Relaxed structures: P212121 BaSiO3(001) on I4/mmm Bi2O2Se(112)

3 cells of BaSiO3(001) on 2 of Bi2O2Se(112), with [010] along [1-10]; the film is strained by −1.5% and −2.2% in the plane and +1.8% along its normal. The learned potential PET-MAD placed the film on the substrate, for up to three pairs of terminations. DFT then relaxed up to 6 Å on each side of the interface, with the rest of the substrate held and the rest of the film rigid, and the same atoms of each slab alone.

The strained slab of P212121 BaSiO3(001) alone (18 Ba, 54 O and 18 Si atoms), relaxed in r2SCAN+rVV10:
90
Lattice="5.4935 0 0 0 13.4016 0 0 0 30.24" pbc="T T F"
O 2.132 2.491 6.739
O 2.132 6.958 6.739
O 2.132 11.425 6.738
Ba 0.571 0.203 7.06
Ba 0.572 4.67 7.06
Ba 0.571 9.137 7.06
O 4.77 2.5 7.641
O 4.77 6.966 7.642
O 4.77 11.434 7.641
Si 3.214 2.196 7.859
Si 3.214 6.664 7.859
Si 3.214 11.131 7.858
O 3.155 0.564 8.24
O 3.153 5.032 8.241
O 3.154 9.499 8.241
O 2.768 2.794 9.367
O 2.768 7.262 9.367
O 2.768 11.729 9.366
Si 2.634 4.415 9.697
Si 2.634 8.883 9.696
Si 2.634 13.35 9.696
O 1.065 0.249 9.848
O 1.065 4.716 9.85
O 1.065 9.183 9.848
Ba 5.3 2.427 10.582
Ba 5.3 6.895 10.582
Ba 5.3 11.362 10.582
O 3.603 0.271 10.925
O 3.604 4.739 10.925
O 3.603 9.206 10.925
O 0.887 2.542 12.991
O 0.887 7.009 12.991
O 0.887 11.476 12.991
Ba 2.564 0.385 13.323
Ba 2.564 4.852 13.323
Ba 2.564 9.32 13.323
O 3.828 2.571 13.959
O 3.828 7.038 13.959
O 3.828 11.506 13.959
Si 5.379 2.858 14.195
Si 5.379 7.325 14.195
Si 5.379 11.792 14.195
O 5.472 0.007 14.569
O 5.472 4.474 14.569
O 5.472 8.941 14.569
O 0.381 2.239 15.661
O 0.381 6.706 15.661
O 0.381 11.173 15.661
Si 0.472 0.62 16.037
Si 0.472 5.087 16.037
Si 0.472 9.554 16.037
O 2.014 0.286 16.274
O 2.014 4.753 16.274
O 2.014 9.221 16.274
Ba 3.285 2.596 16.92
Ba 3.285 7.064 16.92
Ba 3.285 11.531 16.92
O 4.96 0.347 17.246
O 4.96 4.815 17.246
O 4.96 9.282 17.246
O 2.243 2.5 19.311
O 2.243 6.967 19.311
O 2.243 11.434 19.311
Ba 0.535 0.186 19.658
Ba 0.535 4.654 19.658
Ba 0.535 9.121 19.658
O 4.773 2.475 20.387
O 4.773 6.942 20.387
O 4.773 11.409 20.387
Si 3.205 2.174 20.543
Si 3.205 6.641 20.543
Si 3.205 11.109 20.543
O 3.073 0.553 20.87
O 3.073 5.021 20.87
O 3.073 9.488 20.87
O 2.689 2.791 21.999
O 2.689 7.258 21.999
O 2.689 11.725 21.999
Si 2.635 4.422 22.382
Si 2.635 8.889 22.382
Si 2.635 13.357 22.382
O 1.082 0.258 22.613
O 1.082 4.726 22.613
O 1.082 9.193 22.613
Ba 5.269 2.424 23.194
Ba 5.269 6.891 23.194
Ba 5.269 11.358 23.194
O 3.727 0.251 23.49
O 3.727 4.718 23.49
O 3.727 9.185 23.49
